Relaxed structures from a DFT study of CH2CHCH2 adsorbed on Co/Si-terminated CoSi(100)

They can include metastable forms and reference structures, such as a clean host or a free molecule. Learned potentials proposed many of the starting structures, and made any amorphous part.

A slab (C3Co48H5Si48), relaxed in rev-vdW-DF2 with the first 48 atoms held:
104
Lattice="12.4992 0 0 -3.1248 9.3744 0 0 0 22.5" pbc="T T F"
Co 0 2.219 6
Co 6.25 2.219 6
Co 3.125 5.344 6
Co 9.374 5.344 6
Co 0 8.469 6
Co 6.25 8.469 6
Si 0.983 0 6.055
Si 7.232 0 6.055
Si 4.107 3.125 6.055
Si 10.357 3.125 6.055
Si 0.983 6.25 6.055
Si 7.232 6.25 6.055
Si 4.687 0.58 6.874
Si 10.937 0.58 6.874
Co 2.468 1.562 6.929
Co 8.718 1.562 6.929
Si 1.562 3.704 6.874
Si 7.812 3.704 6.874
Co -0.657 4.687 6.929
Co 5.593 4.687 6.929
Si -1.562 6.829 6.874
Si 4.687 6.829 6.874
Co 2.468 7.812 6.929
Co 8.718 7.812 6.929
Co 4.687 2.468 8.21
Co 10.937 2.468 8.21
Co 1.562 5.593 8.21
Co 7.812 5.593 8.21
Co -1.562 8.718 8.21
Co 4.687 8.718 8.21
Si 0.58 1.562 8.264
Si 6.829 1.562 8.264
Si 3.704 4.687 8.264
Si 9.954 4.687 8.264
Si 0.58 7.812 8.264
Si 6.829 7.812 8.264
Co 5.344 0 9.139
Co 11.594 0 9.139
Si 3.125 0.983 9.084
Si 9.374 0.983 9.084
Co 2.219 3.125 9.139
Co 8.469 3.125 9.139
Si 0 4.107 9.084
Si 6.25 4.107 9.084
Co -0.906 6.25 9.139
Co 5.344 6.25 9.139
Si 3.125 7.232 9.084
Si 9.374 7.232 9.084
Co 0.012 2.229 10.428
Co 6.26 2.216 10.424
Co 3.144 5.341 10.421
Co 9.392 5.353 10.421
Co 0.011 8.462 10.423
Co 6.26 8.466 10.426
Si 4.111 3.121 10.494
Si 10.358 3.136 10.495
Si 0.985 6.253 10.486
Si 7.235 6.252 10.494
Si -2.145 9.362 10.492
Si 4.106 9.373 10.493
Si 4.692 0.563 11.301
Si 10.936 0.587 11.287
Co 2.482 1.524 11.305
Co 8.728 1.544 11.303
Si 1.585 3.687 11.296
Si 7.818 3.699 11.297
Co -0.645 4.683 11.346
Co 5.614 4.664 11.309
Si -1.544 6.802 11.35
Si 4.694 6.82 11.305
Co 2.484 7.783 11.307
Co 8.726 7.784 11.335
Co 4.731 2.478 12.611
Co 10.983 2.514 12.611
Co 1.629 5.6 12.585
Co 7.87 5.608 12.602
Co -1.549 8.696 12.597
Co 4.729 8.742 12.611
Si 0.621 1.537 12.846
Si 3.748 4.666 12.844
Si 9.981 4.699 12.849
Si 6.853 7.8 12.836
Si 6.856 1.545 12.854
Si 0.591 7.766 12.854
Co 11.561 0.002 13.358
Co 2.239 3.054 13.394
Co 8.461 3.082 13.399
Co 5.34 6.199 13.412
Co 2.204 9.313 13.4
Si 3.208 0.903 13.457
Si 9.462 0.964 13.451
Si 0.142 4.024 13.46
Si 6.348 4.073 13.464
Si 3.218 7.196 13.47
Co -0.818 6.098 13.555
Si 9.411 7.229 13.599
C -1.717 6.086 15.509
C -0.438 6.654 15.524
C 9.523 6.912 15.495
H -0.336 7.737 15.633
H 10.671 5.029 15.77
H 0.419 6.069 15.862
H 8.644 6.366 15.862
H 9.632 7.856 16.05

A slab (C3Co48H5Si48), relaxed in rev-vdW-DF2 with the first 48 atoms held:
104
Lattice="12.4992 0 0 -3.1248 9.3744 0 0 0 22.5" pbc="T T F"
Co 0 2.219 6
Co 6.25 2.219 6
Co 3.125 5.344 6
Co 9.374 5.344 6
Co 0 8.469 6
Co 6.25 8.469 6
Si 0.983 0 6.055
Si 7.232 0 6.055
Si 4.107 3.125 6.055
Si 10.357 3.125 6.055
Si 0.983 6.25 6.055
Si 7.232 6.25 6.055
Si 4.687 0.58 6.874
Si 10.937 0.58 6.874
Co 2.468 1.562 6.929
Co 8.718 1.562 6.929
Si 1.562 3.704 6.874
Si 7.812 3.704 6.874
Co -0.657 4.687 6.929
Co 5.593 4.687 6.929
Si -1.562 6.829 6.874
Si 4.687 6.829 6.874
Co 2.468 7.812 6.929
Co 8.718 7.812 6.929
Co 4.687 2.468 8.21
Co 10.937 2.468 8.21
Co 1.562 5.593 8.21
Co 7.812 5.593 8.21
Co -1.562 8.718 8.21
Co 4.687 8.718 8.21
Si 0.58 1.562 8.264
Si 6.829 1.562 8.264
Si 3.704 4.687 8.264
Si 9.954 4.687 8.264
Si 0.58 7.812 8.264
Si 6.829 7.812 8.264
Co 5.344 0 9.139
Co 11.594 0 9.139
Si 3.125 0.983 9.084
Si 9.374 0.983 9.084
Co 2.219 3.125 9.139
Co 8.469 3.125 9.139
Si 0 4.107 9.084
Si 6.25 4.107 9.084
Co -0.906 6.25 9.139
Co 5.344 6.25 9.139
Si 3.125 7.232 9.084
Si 9.374 7.232 9.084
Co 0.017 2.219 10.423
Co 6.264 2.242 10.429
Co 3.142 5.344 10.426
Co 9.386 5.339 10.42
Co 0.008 8.464 10.424
Co 6.264 8.465 10.421
Si 7.234 0.002 10.476
Si 4.111 3.139 10.502
Si 10.362 3.123 10.491
Si 0.983 6.246 10.492
Si 7.225 6.239 10.507
Si -2.143 9.37 10.494
Si 4.687 0.573 11.297
Si 10.953 0.561 11.298
Co 2.48 1.537 11.306
Co 8.741 1.525 11.301
Si 1.573 3.698 11.302
Si 7.832 3.687 11.303
Co -0.637 4.66 11.312
Si -1.56 6.814 11.304
Si 4.705 6.826 11.319
Co 2.473 7.798 11.294
Co 8.731 7.773 11.312
Co 5.602 4.675 11.41
Co 4.732 2.467 12.595
Co 11.004 2.479 12.599
Co 1.616 5.623 12.615
Co 7.841 5.57 12.615
Co -1.521 8.73 12.611
Co 4.723 8.758 12.582
Si 6.855 1.559 12.834
Si 3.737 4.673 12.844
Si 9.985 4.671 12.849
Si 0.604 7.8 12.84
Si 0.622 1.54 12.851
Si 6.851 7.776 12.859
Co 8.534 3.031 13.368
Co 2.218 3.079 13.404
Co -0.911 6.194 13.407
Si 3.193 7.231 13.426
Co 2.207 9.33 13.413
Co 8.47 9.31 13.397
Si 9.495 0.911 13.452
Si 3.214 0.951 13.468
Si 0.107 4.07 13.47
Co 5.312 6.24 13.524
Si 9.455 7.177 13.471
Si 6.398 3.991 13.616
C 5.924 4.106 15.486
C 5.143 5.387 15.486
C 5.748 6.649 15.523
H 4.074 5.312 15.708
H 6.83 6.721 15.673
H 5.332 3.235 15.796
H 5.176 7.524 15.835
H 6.841 4.166 16.092

A slab (C3Co48H5Si48), relaxed in rev-vdW-DF2 with the first 48 atoms held:
104
Lattice="12.4992 0 0 -3.1248 9.3744 0 0 0 22.5" pbc="T T F"
Co 0 2.219 6
Co 6.25 2.219 6
Co 3.125 5.344 6
Co 9.374 5.344 6
Co 0 8.469 6
Co 6.25 8.469 6
Si 0.983 0 6.055
Si 7.232 0 6.055
Si 4.107 3.125 6.055
Si 10.357 3.125 6.055
Si 0.983 6.25 6.055
Si 7.232 6.25 6.055
Si 4.687 0.58 6.874
Si 10.937 0.58 6.874
Co 2.468 1.562 6.929
Co 8.718 1.562 6.929
Si 1.562 3.704 6.874
Si 7.812 3.704 6.874
Co -0.657 4.687 6.929
Co 5.593 4.687 6.929
Si -1.562 6.829 6.874
Si 4.687 6.829 6.874
Co 2.468 7.812 6.929
Co 8.718 7.812 6.929
Co 4.687 2.468 8.21
Co 10.937 2.468 8.21
Co 1.562 5.593 8.21
Co 7.812 5.593 8.21
Co -1.562 8.718 8.21
Co 4.687 8.718 8.21
Si 0.58 1.562 8.264
Si 6.829 1.562 8.264
Si 3.704 4.687 8.264
Si 9.954 4.687 8.264
Si 0.58 7.812 8.264
Si 6.829 7.812 8.264
Co 5.344 0 9.139
Co 11.594 0 9.139
Si 3.125 0.983 9.084
Si 9.374 0.983 9.084
Co 2.219 3.125 9.139
Co 8.469 3.125 9.139
Si 0 4.107 9.084
Si 6.25 4.107 9.084
Co -0.906 6.25 9.139
Co 5.344 6.25 9.139
Si 3.125 7.232 9.084
Si 9.374 7.232 9.084
Co 0.014 2.224 10.425
Co 6.27 2.218 10.421
Co 3.137 5.337 10.421
Co 9.385 5.343 10.427
Co 0.012 8.475 10.428
Co 6.259 8.464 10.427
Si 0.985 0.007 10.494
Si 4.11 3.127 10.483
Si 10.359 3.128 10.494
Si 0.981 6.237 10.496
Si 7.231 6.248 10.494
Si 4.109 9.37 10.494
Si 4.71 0.566 11.292
Si 10.941 0.572 11.299
Co 8.736 1.538 11.309
Co 2.482 1.56 11.333
Si 1.575 3.678 11.336
Si 7.821 3.697 11.306
Co -0.648 4.659 11.334
Co 5.609 4.658 11.309
Si -1.56 6.838 11.291
Si 4.689 6.813 11.303
Co 2.483 7.775 11.307
Co 8.73 7.794 11.305
Co 4.755 2.483 12.587
Co 10.988 2.487 12.603
Co 1.583 5.559 12.6
Co 7.851 5.62 12.614
Co 4.727 8.73 12.613
Co -1.517 8.772 12.618
Si 6.87 1.546 12.848
Si 0.598 1.574 12.822
Si 3.716 4.637 12.831
Si 9.977 4.679 12.836
Si 6.85 7.793 12.847
Si 0.625 7.783 12.853
Si 3.257 0.918 13.447
Co 8.468 3.076 13.412
Co -0.931 6.246 13.361
Co 5.321 6.186 13.408
Co 2.228 9.317 13.393
Co 8.458 9.329 13.403
Si 9.47 0.949 13.465
Si 6.346 4.068 13.471
Si 3.2 7.165 13.463
Si 9.467 7.214 13.452
Co 2.271 2.994 13.569
Si 0.034 4.099 13.611
C 1.72 3.66 15.481
C 0.224 3.838 15.509
C 2.371 2.42 15.599
H 2.308 4.569 15.639
H -0.31 2.926 15.815
H 1.785 1.531 15.852
H 3.413 2.402 15.925
H -0.101 4.689 16.125

A slab (C3Co48H5Si48), relaxed in rev-vdW-DF2 with the first 48 atoms held:
104
Lattice="12.4992 0 0 -3.1248 9.3744 0 0 0 22.5" pbc="T T F"
Co 0 2.219 6
Co 6.25 2.219 6
Co 3.125 5.344 6
Co 9.374 5.344 6
Co 0 8.469 6
Co 6.25 8.469 6
Si 0.983 0 6.055
Si 7.232 0 6.055
Si 4.107 3.125 6.055
Si 10.357 3.125 6.055
Si 0.983 6.25 6.055
Si 7.232 6.25 6.055
Si 4.687 0.58 6.874
Si 10.937 0.58 6.874
Co 2.468 1.562 6.929
Co 8.718 1.562 6.929
Si 1.562 3.704 6.874
Si 7.812 3.704 6.874
Co -0.657 4.687 6.929
Co 5.593 4.687 6.929
Si -1.562 6.829 6.874
Si 4.687 6.829 6.874
Co 2.468 7.812 6.929
Co 8.718 7.812 6.929
Co 4.687 2.468 8.21
Co 10.937 2.468 8.21
Co 1.562 5.593 8.21
Co 7.812 5.593 8.21
Co -1.562 8.718 8.21
Co 4.687 8.718 8.21
Si 0.58 1.562 8.264
Si 6.829 1.562 8.264
Si 3.704 4.687 8.264
Si 9.954 4.687 8.264
Si 0.58 7.812 8.264
Si 6.829 7.812 8.264
Co 5.344 0 9.139
Co 11.594 0 9.139
Si 3.125 0.983 9.084
Si 9.374 0.983 9.084
Co 2.219 3.125 9.139
Co 8.469 3.125 9.139
Si 0 4.107 9.084
Si 6.25 4.107 9.084
Co -0.906 6.25 9.139
Co 5.344 6.25 9.139
Si 3.125 7.232 9.084
Si 9.374 7.232 9.084
Co 0.014 2.214 10.419
Co 6.261 2.215 10.428
Co 3.134 5.341 10.426
Co 9.386 5.331 10.43
Co 0.013 8.466 10.421
Co 6.27 8.488 10.434
Si 7.238 0.009 10.499
Si 4.103 3.123 10.489
Si 10.359 3.127 10.492
Si 0.982 6.249 10.494
Si 7.234 6.254 10.483
Si -2.137 9.373 10.492
Si 4.69 0.566 11.301
Si 10.968 0.57 11.291
Co 2.489 1.536 11.314
Si 1.564 3.693 11.304
Si 7.823 3.7 11.313
Co -0.637 4.658 11.305
Co 5.601 4.667 11.295
Si -1.555 6.817 11.295
Si 4.69 6.822 11.303
Co 2.485 7.787 11.311
Co 8.736 7.78 11.303
Co 8.715 1.585 11.402
Co 4.725 2.496 12.611
Co 10.978 2.472 12.598
Co 1.601 5.614 12.611
Co 7.832 5.584 12.593
Co -1.514 8.732 12.605
Co 4.739 8.727 12.605
Si 0.61 1.548 12.847
Si 6.831 1.554 12.798
Si 9.979 4.643 12.843
Si 3.72 4.684 12.839
Si 0.612 7.796 12.857
Si 6.871 7.78 12.866
Co 2.209 3.074 13.406
Si 6.279 4.077 13.434
Co -0.923 6.192 13.394
Co 5.334 6.199 13.419
Co 2.213 9.332 13.403
Co 8.49 9.309 13.386
Si 3.22 0.942 13.477
Si 9.518 0.872 13.482
Si 0.087 4.07 13.473
Si 3.215 7.205 13.48
Si 9.47 7.176 13.457
Co 8.527 3.035 13.665
C 8.716 1.584 15.404
C 8.989 4.017 15.467
H 8.047 0.736 15.597
C 8.136 2.901 15.607
H 10.062 3.905 15.648
H 8.592 5.022 15.613
H 9.714 1.466 15.851
H 7.09 2.996 15.91

A slab (C3Co48H5Si48), relaxed in rev-vdW-DF2 with the first 48 atoms held:
104
Lattice="12.4992 0 0 -3.1248 9.3744 0 0 0 22.5" pbc="T T F"
Co 0 2.219 6
Co 6.25 2.219 6
Co 3.125 5.344 6
Co 9.374 5.344 6
Co 0 8.469 6
Co 6.25 8.469 6
Si 0.983 0 6.055
Si 7.232 0 6.055
Si 4.107 3.125 6.055
Si 10.357 3.125 6.055
Si 0.983 6.25 6.055
Si 7.232 6.25 6.055
Si 4.687 0.58 6.874
Si 10.937 0.58 6.874
Co 2.468 1.562 6.929
Co 8.718 1.562 6.929
Si 1.562 3.704 6.874
Si 7.812 3.704 6.874
Co -0.657 4.687 6.929
Co 5.593 4.687 6.929
Si -1.562 6.829 6.874
Si 4.687 6.829 6.874
Co 2.468 7.812 6.929
Co 8.718 7.812 6.929
Co 4.687 2.468 8.21
Co 10.937 2.468 8.21
Co 1.562 5.593 8.21
Co 7.812 5.593 8.21
Co -1.562 8.718 8.21
Co 4.687 8.718 8.21
Si 0.58 1.562 8.264
Si 6.829 1.562 8.264
Si 3.704 4.687 8.264
Si 9.954 4.687 8.264
Si 0.58 7.812 8.264
Si 6.829 7.812 8.264
Co 5.344 0 9.139
Co 11.594 0 9.139
Si 3.125 0.983 9.084
Si 9.374 0.983 9.084
Co 2.219 3.125 9.139
Co 8.469 3.125 9.139
Si 0 4.107 9.084
Si 6.25 4.107 9.084
Co -0.906 6.25 9.139
Co 5.344 6.25 9.139
Si 3.125 7.232 9.084
Si 9.374 7.232 9.084
Co 0.015 2.212 10.424
Co 6.257 2.216 10.425
Co 3.141 5.343 10.425
Co 9.391 5.363 10.427
Co 0.01 8.464 10.421
Co 6.267 8.467 10.428
Si 4.107 3.122 10.494
Si 10.359 3.126 10.473
Si 0.986 6.25 10.492
Si 7.238 6.262 10.5
Si -2.147 9.364 10.504
Si 4.108 9.371 10.491
Si 4.691 0.567 11.302
Si 10.953 0.572 11.318
Co 2.484 1.527 11.311
Co 8.72 1.549 11.289
Si 1.577 3.688 11.298
Si 7.814 3.698 11.297
Co -0.636 4.652 11.298
Co 5.606 4.664 11.31
Si -1.545 6.817 11.302
Si 4.698 6.824 11.304
Co 2.489 7.785 11.313
Co 8.731 7.8 11.402
Co 4.727 2.483 12.614
Co 10.971 2.507 12.579
Co 1.625 5.604 12.6
Co 7.855 5.588 12.596
Co -1.541 8.707 12.62
Co 4.745 8.754 12.618
Si 0.591 1.524 12.825
Si 6.854 1.555 12.846
Si 3.74 4.662 12.849
Si 9.984 4.679 12.835
Si 6.861 7.795 12.827
Si 0.608 7.801 12.853
Si 9.448 0.978 13.422
Co 2.208 3.058 13.403
Co 8.463 3.076 13.415
Co -0.849 6.167 13.366
Co 5.339 6.206 13.409
Co 2.215 9.321 13.405
Si 3.21 0.926 13.467
Si 0.107 4.043 13.451
Si 6.34 4.072 13.472
Si 3.23 7.198 13.471
Si 9.51 7.104 13.615
Co 8.428 9.367 13.557
C 9.096 7.288 15.49
C 9.1 8.785 15.493
C 11.085 0.216 15.6
H -2.421 9.261 15.611
H 8.109 6.859 15.714
H 11.196 1.268 15.873
H 7.006 9.13 15.879
H 9.861 6.839 16.143
